Relaxed point defects in FMgBaSb (P4/nmm)

Each is one defect in a periodic cell, named by the atoms that it adds and removes. Nearby atoms may have rearranged, and its site needn't be the most stable one. Unless it was free, the lattice is the bulk crystal's, which may come from another functional.

Ba in place of one F atom (Ba13F11Mg12Sb12, charge +2, atomic moments summing to 0.3 μB), loosely relaxed in r2SCAN+rVV10:
48
Lattice="-4.5957 9.1914 0 -4.5957 0 -9.7054 -9.1914 -9.1914 0" pbc="T T T"
F -5.768 1.131 -9.672
F -10.335 1.182 -9.675
Ba -8.098 -3.482 -8.42
Ba -12.678 -3.408 -8.363
Ba -8.022 5.795 -8.42
Ba -8.058 1.16 -8.343
Ba -13.085 -8.027 -7.87
Ba -12.221 1.166 -7.906
Sb -10.381 -5.851 -6.662
Sb -10.323 -1.233 -6.572
Sb -14.954 -1.067 -6.629
Sb -10.271 3.532 -6.556
Sb -5.851 3.507 -6.552
Sb -5.845 -1.164 -6.544
Mg -10.406 -3.554 -4.992
Mg -12.705 -5.77 -4.887
Mg -5.725 -3.395 -4.901
Mg -12.652 -1.172 -4.884
Mg -3.476 -1.101 -4.873
Mg -10.291 1.15 -4.888
Mg -12.633 3.411 -4.94
Mg -5.792 5.807 -4.939
Mg -10.349 -8.046 -4.814
Mg -8.09 -1.15 -4.846
Mg -5.853 1.164 -4.792
Mg -8.053 3.501 -4.78
Sb -8.096 -3.51 -3.28
Sb -12.726 -3.517 -3.219
Sb -12.565 1.129 -3.171
Sb -3.491 1.164 -3.152
Sb -8.133 1.156 -3.083
Sb -8.005 5.864 -3.145
Ba -10.388 -1.605 -1.851
Ba -10.358 3.874 -1.776
Ba -10.316 -5.847 -1.37
Ba -5.816 -1.051 -1.345
Ba -5.793 3.453 -1.333
Ba -5.735 8.072 -1.337
F -10.307 -3.535 -0.068
F -7.704 -6.182 -0.05
F -5.84 -3.362 -0.048
F -3.477 -1.138 -0.028
F -12.315 -0.811 -0.022
F -8.398 -0.828 -0.03
Ba -10.365 1.087 -0.016
F -8.404 3.109 -0.02
F -3.447 3.466 -0.046
F -5.756 5.764 -0.005

Ba in place of one Sb atom (Ba13F12Mg12Sb11, charge +1, atomic moments summing to 0.6 μB), loosely relaxed in r2SCAN+rVV10:
48
Lattice="-4.5957 9.1914 0 -4.5957 0 -9.7054 -9.1914 -9.1914 0" pbc="T T T"
F -12.601 -5.708 -9.663
F -10.381 -3.49 -9.663
F -14.89 -3.394 -9.678
F -17.169 -1.184 -9.674
F -12.684 -1.178 -9.665
F -12.684 3.495 -9.675
F -10.343 5.727 -9.635
Ba -12.631 1.151 -8.365
Ba -12.625 -8.043 -8.348
Ba -8.085 -3.399 -8.317
Ba -7.995 5.707 -8.314
Ba -12.641 -3.449 -8.208
Ba -8.023 1.154 -8.047
Sb -5.735 -1.155 -6.652
Sb -10.328 -5.752 -6.613
Sb -14.931 -1.138 -6.59
Sb -10.351 -1.115 -6.559
Sb -10.334 3.422 -6.574
Sb -5.76 3.447 -6.608
Mg -10.358 -3.468 -4.908
Mg -8.008 -1.121 -4.887
Mg -12.662 3.397 -4.895
Mg -10.314 5.757 -4.926
Mg -5.751 5.755 -4.886
Mg -10.456 -8.038 -4.819
Mg -12.635 -5.874 -4.845
Mg -12.671 -1.119 -4.847
Mg -3.444 -1.025 -4.849
Mg -5.598 1.142 -4.831
Mg -10.347 1.155 -4.784
Mg -8.022 3.44 -4.842
Sb -12.621 -3.498 -3.164
Sb -8.036 -3.453 -3.236
Sb -8.069 5.799 -3.157
Sb -12.68 1.15 -3.103
Sb -7.982 1.145 -3.127
Ba -3.466 1.139 -1.845
Ba -10.15 -5.543 -1.366
Ba -5.95 -1.355 -1.368
Ba -10.329 -1.129 -1.384
Ba -10.351 3.432 -1.366
Ba -5.947 3.617 -1.39
Ba -5.539 7.876 -1.359
F -3.454 -0.982 -0.252
F -1.339 1.152 -0.259
F -3.454 3.261 -0.266
F -5.581 1.143 -0.24
F -10.331 1.144 -0.011

Ba in place of one Sb atom (Ba13F12Mg12Sb11, charge +3), loosely relaxed in r2SCAN+rVV10:
48
Lattice="-4.5957 9.1914 0 -4.5957 0 -9.7054 -9.1914 -9.1914 0" pbc="T T T"
F -17.143 -1.219 -9.661
F -12.699 -1.171 -9.651
F -12.708 3.517 -9.663
F -12.568 -5.7 -9.649
F -10.371 -3.5 -9.643
F -14.884 -3.377 -9.646
F -10.356 5.718 -9.588
Ba -12.617 -8.048 -8.41
Ba -12.62 1.159 -8.402
Ba -8.095 -3.399 -8.289
Ba -7.999 5.674 -8.317
Ba -12.623 -3.437 -8.214
Ba -8.07 1.157 -8.066
Sb -5.762 -1.15 -6.687
Sb -10.319 -5.753 -6.637
Sb -14.913 -1.164 -6.617
Sb -10.345 3.434 -6.559
Sb -5.77 3.462 -6.639
Sb -10.365 -1.129 -6.547
Mg -8.052 8.119 -5.052
Mg -12.638 -5.837 -5.028
Mg -14.932 1.14 -5.028
Mg -5.686 1.151 -5.008
Mg -10.343 -3.478 -4.885
Mg -5.746 -3.418 -4.916
Mg -8.029 -1.126 -4.877
Mg -12.655 3.416 -4.871
Mg -5.75 5.749 -4.872
Mg -12.658 -1.183 -4.832
Mg -10.362 1.154 -4.81
Mg -8.042 3.496 -4.849
Sb -12.632 -3.635 -3.161
Sb -8.034 -3.445 -3.218
Sb -8.066 5.939 -3.167
Sb -12.767 1.118 -3.111
Sb -7.919 1.183 -3.146
Ba -3.432 1.144 -1.878
Ba -10.323 -1.141 -1.383
Ba -10.35 3.447 -1.372
Ba -10.12 -5.515 -1.291
Ba -5.968 -1.37 -1.311
Ba -5.979 3.642 -1.344
Ba -5.513 7.838 -1.284
F -3.447 -0.915 -0.301
F -1.385 1.15 -0.306
F -5.505 1.152 -0.317
F -3.46 3.213 -0.308
F -10.323 1.145 -0.043

Ba in place of one Sb atom (Ba13F12Mg12Sb11, charge +5), loosely relaxed in r2SCAN+rVV10:
48
Lattice="-4.5957 9.1914 0 -4.5957 0 -9.7054 -9.1914 -9.1914 0" pbc="T T T"
F -14.901 1.134 -9.689
F -12.55 -5.729 -9.586
F -10.346 -3.531 -9.586
F -14.891 -3.39 -9.585
F -17.147 -1.208 -9.612
F -12.713 -1.171 -9.596
F -12.733 3.505 -9.597
F -10.373 5.772 -9.537
Ba -12.573 -8.059 -8.361
Ba -12.6 1.151 -8.392
Ba -8.009 5.667 -8.345
Ba -12.607 -3.436 -8.231
Ba -8.095 -3.425 -8.238
Ba -8.113 1.16 -8.182
Sb -5.774 -1.115 -6.642
Sb -10.344 3.451 -6.559
Sb -5.777 3.463 -6.583
Sb -10.303 -5.798 -6.538
Sb -14.902 -1.172 -6.537
Sb -10.349 -1.16 -6.538
Mg -8.065 7.827 -5.152
Mg -12.635 -5.529 -5.134
Mg -14.609 1.108 -5.065
Mg -6.026 1.162 -5.119
Mg -5.794 -3.433 -4.86
Mg -10.342 1.147 -4.852
Mg -10.286 -3.47 -4.807
Mg -12.589 -1.244 -4.779
Mg -8.066 -1.158 -4.81
Mg -12.592 3.445 -4.785
Mg -8.092 3.536 -4.807
Mg -5.751 5.748 -4.756
Sb -12.618 -3.652 -3.084
Sb -8.025 -3.441 -3.133
Sb -12.688 1.099 -3.065
Sb -7.925 1.194 -3.1
Sb -8.086 5.94 -3.111
Ba -3.481 1.186 -2.091
Ba -10.32 -1.147 -1.328
Ba -10.347 3.43 -1.328
Ba -6.004 3.669 -1.256
Ba -10.096 -5.536 -1.239
Ba -5.962 -1.376 -1.228
Ba -5.525 7.881 -1.249
F -1.498 1.169 -0.456
F -3.457 -0.795 -0.428
F -5.469 1.167 -0.417
F -3.474 3.155 -0.392

Ba in place of one Sb atom (Ba13F12Mg12Sb11, charge -1), loosely relaxed in r2SCAN+rVV10:
48
Lattice="-4.5957 9.1914 0 -4.5957 0 -9.7054 -9.1914 -9.1914 0" pbc="T T T"
F -12.606 -5.709 -9.689
F -12.67 -1.172 -9.7
F -12.67 3.465 -9.7
F -10.349 5.71 -9.677
Ba -8.082 -3.408 -8.358
Ba -12.632 -8.041 -8.328
Ba -12.645 1.139 -8.346
Ba -7.997 5.723 -8.347
Ba -12.647 -3.444 -8.233
Ba -7.99 1.146 -8.033
Sb -5.722 -1.164 -6.651
Sb -10.327 -5.739 -6.639
Sb -14.953 -1.129 -6.601
Sb -10.355 -1.109 -6.569
Sb -10.326 3.408 -6.597
Sb -5.759 3.444 -6.634
Mg -10.283 5.745 -4.954
Mg -10.378 -3.472 -4.937
Mg -12.706 -1.075 -4.869
Mg -7.988 -1.12 -4.911
Mg -12.677 3.375 -4.932
Mg -7.992 3.381 -4.862
Mg -5.76 5.75 -4.929
Mg -10.348 1.153 -4.773
Mg -12.634 -5.911 -4.72
Mg -5.514 1.124 -4.661
Mg -10.556 -8.034 -4.635
Mg -3.431 -0.98 -4.624
Sb -8.033 -3.465 -3.268
Sb -12.633 -3.422 -3.182
Sb -8.056 5.685 -3.173
Sb -8.02 1.116 -3.141
Sb -12.652 1.169 -3.111
Ba -3.478 1.196 -1.77
Ba -10.157 -5.559 -1.42
Ba -5.917 -1.329 -1.447
Ba -10.333 -1.116 -1.411
Ba -10.348 3.418 -1.383
Ba -5.933 3.582 -1.443
Ba -5.58 7.896 -1.416
F -3.46 -1.023 -0.242
F -5.637 1.139 -0.174
F -1.274 1.156 -0.209
F -3.447 3.363 -0.202
F -5.781 -3.473 -0.002
F -10.291 -3.386 -0.02
F -12.583 -1.15 -0.002
F -10.335 1.143 -0.013

Ba in place of one Sb atom (Ba13F12Mg12Sb11, charge +2, atomic moments summing to 0.3 μB), loosely relaxed in r2SCAN+rVV10:
48
Lattice="-4.5957 9.1914 0 -4.5957 0 -9.7054 -9.1914 -9.1914 0" pbc="T T T"
F -12.574 -5.706 -9.654
F -10.372 -3.486 -9.663
F -14.884 -3.399 -9.669
F -17.15 -1.208 -9.67
F -12.696 -1.172 -9.657
F -12.702 3.512 -9.675
F -10.354 5.724 -9.627
Ba -12.607 -8.047 -8.381
Ba -12.635 1.158 -8.372
Ba -8.09 -3.404 -8.302
Ba -8 5.687 -8.324
Ba -12.625 -3.441 -8.218
Ba -8.056 1.156 -8.081
Sb -5.764 -1.14 -6.678
Sb -10.311 -5.769 -6.628
Sb -14.9 -1.148 -6.619
Sb -10.36 -1.126 -6.563
Sb -10.343 3.434 -6.578
Sb -5.787 3.45 -6.638
Mg -12.64 -5.89 -5.002
Mg -3.442 -1.018 -5.025
Mg -10.375 -8.055 -4.878
Mg -10.347 -3.487 -4.904
Mg -8.031 -1.111 -4.882
Mg -5.676 1.157 -4.895
Mg -12.648 3.396 -4.877
Mg -8.048 3.481 -4.858
Mg -10.335 5.779 -4.932
Mg -5.747 5.753 -4.9
Mg -12.652 -1.161 -4.842
Mg -10.353 1.154 -4.795
Sb -12.632 -3.627 -3.176
Sb -8.034 -3.447 -3.23
Sb -8.06 5.93 -3.184
Sb -12.675 1.121 -3.097
Sb -7.989 1.186 -3.137
Ba -3.448 1.136 -1.893
Ba -10.323 -1.138 -1.388
Ba -10.351 3.441 -1.379
Ba -5.976 3.621 -1.375
Ba -10.121 -5.549 -1.331
Ba -5.97 -1.343 -1.335
Ba -5.519 7.871 -1.327
F -3.452 -0.925 -0.301
F -1.361 1.15 -0.291
F -5.546 1.153 -0.285
F -3.461 3.214 -0.316
F -10.324 1.144 -0.029

Ba in place of one Sb atom (Ba13F12Mg12Sb11, charge +4, atomic moments summing to 0.3 μB), loosely relaxed in r2SCAN+rVV10:
48
Lattice="-4.5957 9.1914 0 -4.5957 0 -9.7054 -9.1914 -9.1914 0" pbc="T T T"
F -12.552 -5.716 -9.61
F -10.355 -3.521 -9.603
F -14.888 -3.38 -9.606
F -17.143 -1.214 -9.633
F -12.705 -1.173 -9.613
F -12.726 3.51 -9.617
F -10.371 5.751 -9.549
Ba -12.582 -8.056 -8.386
Ba -12.604 1.153 -8.387
Ba -8.006 5.674 -8.318
Ba -12.612 -3.437 -8.21
Ba -8.098 -3.423 -8.238
Ba -8.096 1.158 -8.111
Sb -5.761 -1.139 -6.666
Sb -10.302 -5.773 -6.582
Sb -14.901 -1.172 -6.578
Sb -5.776 3.465 -6.619
Sb -10.357 -1.144 -6.529
Sb -10.344 3.44 -6.549
Mg -12.638 -5.697 -5.088
Mg -5.843 1.156 -5.074
Mg -8.054 7.983 -5.101
Mg -14.766 1.123 -5.046
Mg -5.766 -3.427 -4.88
Mg -10.316 -3.477 -4.832
Mg -12.624 -1.218 -4.796
Mg -8.04 -1.14 -4.837
Mg -10.346 1.15 -4.819
Mg -12.62 3.428 -4.814
Mg -8.061 3.515 -4.827
Mg -5.748 5.746 -4.814
Sb -8.028 -3.445 -3.168
Sb -12.627 -3.661 -3.118
Sb -12.729 1.102 -3.077
Sb -7.899 1.194 -3.119
Sb -8.073 5.947 -3.139
Ba -3.486 1.176 -1.974
Ba -5.964 -1.378 -1.254
Ba -10.318 -1.148 -1.35
Ba -10.346 3.439 -1.348
Ba -5.999 3.664 -1.281
Ba -10.109 -5.528 -1.245
Ba -5.53 7.87 -1.25
F -3.461 -0.841 -0.353
F -1.468 1.166 -0.378
F -5.505 1.161 -0.332
F -3.479 3.188 -0.326
F -10.306 1.138 -0.013

Mg in place of one F atom (Ba12F11Mg13Sb12, charge +1), loosely relaxed in r2SCAN+rVV10:
48
Lattice="-4.5957 9.1914 0 -4.5957 0 -9.7054 -9.1914 -9.1914 0" pbc="T T T"
F -14.882 -3.564 -9.694
F -10.327 -3.409 -9.689
F -12.593 -1.224 -9.702
F -5.659 1.144 -9.62
Ba -12.702 1.151 -8.464
Ba -8.02 5.786 -8.392
Ba -12.602 -3.511 -8.336
Ba -8.012 -3.415 -8.343
Ba -8.043 1.159 -8.332
Ba -12.865 -8.031 -7.673
Sb -10.369 -5.726 -6.611
Sb -14.949 -1.167 -6.625
Sb -10.335 -1.166 -6.606
Sb -10.32 3.455 -6.608
Sb -5.801 -1.19 -6.511
Sb -5.802 3.51 -6.493
Mg -12.635 3.458 -4.957
Mg -10.341 -3.456 -4.874
Mg -12.632 -1.182 -4.921
Mg -14.951 1.148 -4.923
Mg -10.306 1.143 -4.922
Mg -10.326 5.723 -4.853
Mg -12.645 -5.676 -4.804
Mg -8.08 -1.163 -4.819
Mg -5.837 1.154 -4.773
Mg -8.073 3.46 -4.814
Mg -5.742 5.794 -4.818
Mg -8.041 8.006 -4.842
Sb -12.651 1.146 -3.315
Sb -8.023 -3.52 -3.163
Sb -3.449 1.155 -3.2
Sb -12.626 -3.412 -3.104
Sb -8.099 1.149 -3.089
Sb -8.014 5.786 -3.116
Ba -10.153 -1.395 -1.466
Ba -10.164 3.658 -1.483
Ba -10.35 -5.824 -1.387
Ba -5.722 -1.117 -1.354
Ba -5.757 8.094 -1.363
Ba -5.71 3.47 -1.348
Mg -11.817 1.133 -0.689
F -8.012 -6.23 -0.132
F -12.598 -0.713 -0.141
F -3.429 -1.11 -0.004
F -5.727 1.166 -0.016
F -7.997 3.504 -0.013
F -3.42 3.452 0.001
F -5.704 5.802 -0.014

Mg in place of one F atom (Ba12F11Mg13Sb12, charge +3), loosely relaxed in r2SCAN+rVV10:
48
Lattice="-4.5957 9.1914 0 -4.5957 0 -9.7054 -9.1914 -9.1914 0" pbc="T T T"
F -12.666 -1.118 -9.671
F -10.29 1.146 -9.675
F -12.666 3.397 -9.687
F -10.306 5.761 -9.699
Ba -8.036 -3.461 -8.351
Ba -7.967 1.149 -8.394
Ba -12.616 -3.448 -8.341
Ba -12.508 1.152 -8.263
Ba -8.029 5.751 -8.328
Ba -12.678 -8.036 -7.562
Sb -10.323 -5.728 -6.558
Sb -10.275 -1.176 -6.605
Sb -14.901 -1.15 -6.576
Sb -10.276 3.467 -6.613
Sb -5.768 -1.162 -6.525
Sb -5.762 3.463 -6.528
Mg -10.183 1.145 -4.972
Mg -10.316 -3.441 -4.861
Mg -12.588 -1.213 -4.947
Mg -12.588 3.517 -4.946
Mg -10.324 5.737 -4.862
Mg -5.748 5.754 -4.85
Mg -10.331 -8.039 -4.839
Mg -12.647 -5.678 -4.797
Mg -8.031 -1.172 -4.81
Mg -5.804 1.148 -4.753
Mg -8.037 3.45 -4.832
Mg -8.047 8.007 -4.816
Sb -12.522 1.15 -3.405
Sb -3.432 1.158 -3.153
Sb -8.023 -3.501 -3.12
Sb -12.644 -3.382 -3.114
Sb -8.076 1.151 -3.068
Sb -8.039 5.737 -3.135
Ba -10.503 -5.594 -1.496
Ba -10.214 -1.27 -1.483
Ba -10.221 3.578 -1.482
Ba -5.899 7.883 -1.469
Ba -5.749 -1.133 -1.321
Ba -5.743 3.432 -1.316
Mg -12.949 1.143 -0.893
F -0.921 1.154 -0.173
F -12.38 -0.446 -0.054
F -7.761 -6.467 -0.049
F -10.323 -3.455 -0.006
F -5.762 -3.468 -0.005
F -3.43 -1.152 -0.008
F -3.418 3.473 -0.001

Mg in place of one F atom (Ba12F11Mg13Sb12, charge +2, atomic moments summing to 0.3 μB), loosely relaxed in r2SCAN+rVV10:
48
Lattice="-4.5957 9.1914 0 -4.5957 0 -9.7054 -9.1914 -9.1914 0" pbc="T T T"
F -12.628 -1.162 -9.679
F -10.287 1.148 -9.688
F -12.624 3.431 -9.695
Ba -12.619 -3.501 -8.371
Ba -8.025 -3.445 -8.357
Ba -7.968 1.155 -8.382
Ba -8.032 5.78 -8.364
Ba -12.585 1.146 -8.34
Ba -12.668 -8.036 -7.574
Sb -10.327 -5.715 -6.574
Sb -14.92 -1.179 -6.582
Sb -10.29 -1.175 -6.625
Sb -10.284 3.463 -6.612
Sb -5.764 -1.169 -6.518
Sb -5.767 3.469 -6.517
Mg -10.223 1.14 -4.961
Mg -10.313 -3.434 -4.858
Mg -12.593 -1.209 -4.948
Mg -14.921 1.149 -4.868
Mg -12.594 3.508 -4.939
Mg -12.634 -5.671 -4.795
Mg -8.045 -1.169 -4.815
Mg -5.8 1.148 -4.766
Mg -8.046 3.454 -4.823
Mg -10.326 5.729 -4.844
Mg -5.747 5.753 -4.823
Mg -8.04 7.988 -4.804
Sb -12.565 1.147 -3.383
Sb -3.425 1.153 -3.168
Sb -8.025 -3.486 -3.119
Sb -12.629 -3.389 -3.112
Sb -8.063 1.151 -3.09
Sb -8.04 5.735 -3.109
Ba -10.427 -5.648 -1.471
Ba -5.824 7.949 -1.45
Ba -10.235 -1.219 -1.407
Ba -10.238 3.519 -1.417
Ba -5.732 -1.141 -1.328
Ba -5.724 3.437 -1.334
Mg -12.685 1.158 -0.768
F -0.771 1.155 -0.153
F -8.045 -6.164 -0.121
F -12.633 -0.715 -0.126
F -10.326 -3.465 -0.004
F -5.744 -3.466 -0.002
F -3.405 -1.127 -0.011
F -3.402 3.46 -0.005
F -5.711 5.763 -0.011

One F vacancy (Ba24F23Mg24Sb24, charge +1), relaxed in r2SCAN+rVV10:
95
Lattice="9.1914 -4.5957 -9.7054 9.1914 4.5957 9.7054 4.5957 -9.1914 9.7054" pbc="T T T"
Mg 10.342 -5.741 -4.864
Mg 12.639 -3.449 -4.856
Mg 8.035 -3.454 -4.835
Sb 10.356 -8.037 -3.157
Sb 5.743 -3.466 -3.127
Sb 10.351 -3.452 -3.141
Ba 12.636 -10.331 -1.366
Ba 8.049 -5.751 -1.359
Ba 12.639 -5.744 -1.355
Ba 3.45 -1.302 -1.443
Ba 8.049 -1.157 -1.351
Ba 12.642 -1.155 -1.354
F 12.64 -8.049 0.001
F 10.344 -5.755 0
F 14.933 -5.749 0.005
F 12.635 -3.452 0.005
F 8.041 -3.448 0.003
F 17.235 -3.429 0.011
F 10.346 -1.159 0.005
F 14.937 -1.154 0.006
F 1.195 -1.105 0.008
F 5.711 -1.112 0.01
Ba 10.336 -8.052 1.356
Ba 14.923 -8.047 1.367
Ba 5.753 -3.457 1.356
Ba 10.343 -3.459 1.358
Ba 14.927 -3.454 1.362
Ba 14.773 -12.638 1.469
Sb 17.233 -10.384 3.07
Sb 8.042 -5.755 3.138
Sb 17.231 -5.748 3.13
Sb 12.636 -1.163 3.127
Sb 17.218 -1.157 3.139
Sb 3.449 -1.111 3.068
Sb 8.059 -1.147 3.132
Sb 12.61 -10.333 3.16
Sb 12.621 -5.762 3.152
Mg 14.937 -10.351 4.846
Mg 17.235 -8.054 4.816
Mg 19.534 -5.75 4.844
Mg 12.645 -3.459 4.849
Mg 3.444 -3.442 4.813
Mg 8.044 -3.443 4.837
Mg 10.353 -1.151 4.848
Mg 5.746 -1.131 4.834
Mg 12.641 1.132 4.836
Mg 10.321 -10.345 4.878
Mg 8.043 -8.041 4.858
Mg 12.632 -8.042 4.89
Mg 14.937 -5.755 4.85
Mg 5.751 -5.746 4.858
Mg 10.331 -5.75 4.864
Mg 17.237 -3.46 4.856
Mg 14.925 -1.166 4.857
Mg 8.052 1.151 4.868
Sb 5.733 -3.422 6.549
Sb 14.955 -8.058 6.558
Sb 19.517 -8.051 6.553
Sb 5.782 -8.038 6.633
Sb 10.305 -8.045 6.638
Sb 14.942 -3.458 6.569
Sb 10.344 -3.437 6.57
Sb 10.346 1.137 6.577
Sb 5.74 1.154 6.564
Ba 12.647 -5.745 8.345
Ba 17.24 -5.744 8.332
Ba 8.04 -5.584 8.252
Ba 12.644 -1.176 8.355
Ba 8.042 -1.122 8.358
Ba 8.043 3.452 8.356
F 12.673 -8.043 9.704
F 17.236 -8.04 9.696
F 21.797 -8.032 9.704
F 5.781 -5.789 9.707
F 10.303 -5.793 9.705
F 14.947 -5.756 9.7
F 19.533 -5.751 9.698
F 12.635 -3.467 9.713
F 17.239 -3.453 9.699
F 8.035 -3.418 9.717
F 10.345 -1.155 9.71
F 14.944 -1.16 9.705
F 12.637 1.117 9.72
Ba 14.966 -8.05 11.065
Ba 19.505 -8.046 11.069
Ba 10.343 -3.457 11.065
Ba 14.947 -3.459 11.056
Ba 10.336 1.144 11.069
Ba 10.501 -8.047 11.167
Sb 17.234 -5.74 12.849
Sb 12.653 -1.168 12.847
Sb 12.665 -5.734 12.857
Mg 10.342 -5.751 14.547
Mg 14.955 -5.745 14.58
Mg 12.647 -3.444 14.592

One Mg vacancy (Ba24F24Mg23Sb24, charge -2), relaxed in r2SCAN+rVV10:
95
Lattice="9.1914 -4.5957 -9.7054 9.1914 4.5957 9.7054 4.5957 -9.1914 9.7054" pbc="T T T"
Mg 10.476 -5.602 -4.843
Mg 8.065 -3.448 -4.77
Sb 10.358 -8.031 -3.149
Sb 5.702 -3.451 -3.127
Sb 10.291 -3.448 -3.036
Ba 12.63 -10.341 -1.378
Ba 8.043 -5.732 -1.36
Ba 12.637 -5.714 -1.411
Ba 8.04 -1.167 -1.359
Ba 12.633 -1.187 -1.417
Ba 3.44 -1.16 -1.329
F 12.635 -12.632 0.001
F 14.915 -10.356 -0.016
F 12.627 -8.043 -0.009
F 10.34 -5.767 0.016
F 14.93 -5.757 0.009
F 8.001 -3.451 0.043
F 12.628 -3.45 0.022
F 17.255 -3.439 0.035
F 5.744 -1.161 -0.001
F 10.34 -1.151 0.007
F 14.927 -1.149 0.007
Ba 10.322 -3.452 1.34
Ba 14.943 -3.449 1.341
Ba 14.955 -12.647 1.409
Ba 10.347 -8.059 1.352
Ba 14.94 -8.057 1.362
Ba 5.707 -3.454 1.39
Sb 17.222 -10.304 3.046
Sb 8.028 -5.756 3.14
Sb 12.639 -5.752 3.145
Sb 17.234 -5.699 3.14
Sb 3.436 -1.198 3.055
Sb 12.633 -1.157 3.134
Sb 12.648 -10.366 3.154
Sb 8.018 -1.138 3.156
Sb 17.247 -1.118 3.157
Mg 10.344 -10.36 4.842
Mg 17.23 -8.072 4.77
Mg 10.332 -5.755 4.848
Mg 3.435 -3.434 4.774
Mg 7.997 -3.426 4.849
Mg 10.322 -1.146 4.843
Mg 14.943 -1.14 4.846
Mg 15.072 -10.491 4.856
Mg 8.03 -8.057 4.852
Mg 12.668 -8.08 4.851
Mg 5.715 -5.757 4.86
Mg 14.951 -5.751 4.863
Mg 19.524 -5.754 4.875
Mg 12.637 -3.451 4.855
Mg 17.267 -3.402 4.852
Mg 5.593 -1.013 4.857
Mg 8.005 1.138 4.929
Mg 12.632 1.14 4.854
Sb 14.953 -8.066 6.55
Sb 5.714 -3.442 6.546
Sb 5.729 -8.063 6.562
Sb 10.335 -8.055 6.559
Sb 19.502 -8.071 6.551
Sb 10.328 -3.453 6.559
Sb 14.939 -3.445 6.57
Sb 10.37 1.145 6.573
Sb 5.78 1.147 6.66
Ba 12.633 -5.771 8.342
Ba 17.237 -5.762 8.322
Ba 12.627 -1.168 8.347
Ba 8.029 -1.121 8.334
Ba 8.032 3.435 8.341
Ba 8.025 -5.74 8.363
F 17.224 -8.055 9.704
F 8.031 -8.04 9.691
F 12.618 -8.046 9.714
F 10.342 -5.765 9.686
F 14.935 -5.763 9.695
F 19.527 -5.758 9.698
F 12.628 -3.474 9.7
F 17.227 -3.464 9.709
F 8.028 -3.423 9.667
F 10.339 -1.162 9.705
F 14.922 -1.172 9.713
F 12.629 1.111 9.683
F 10.33 3.437 9.701
Ba 10.295 -8.057 11.121
Ba 14.918 -8.06 11.065
Ba 19.537 -8.055 11.061
Ba 10.309 -3.469 11.075
Ba 14.92 -3.47 11.067
Ba 10.356 1.147 11.093
Sb 17.226 -5.758 12.83
Sb 12.621 -1.216 12.843
Sb 12.611 -5.788 12.853
Mg 14.917 -5.769 14.545
Mg 10.187 -5.898 14.556
Mg 12.592 -3.509 14.555
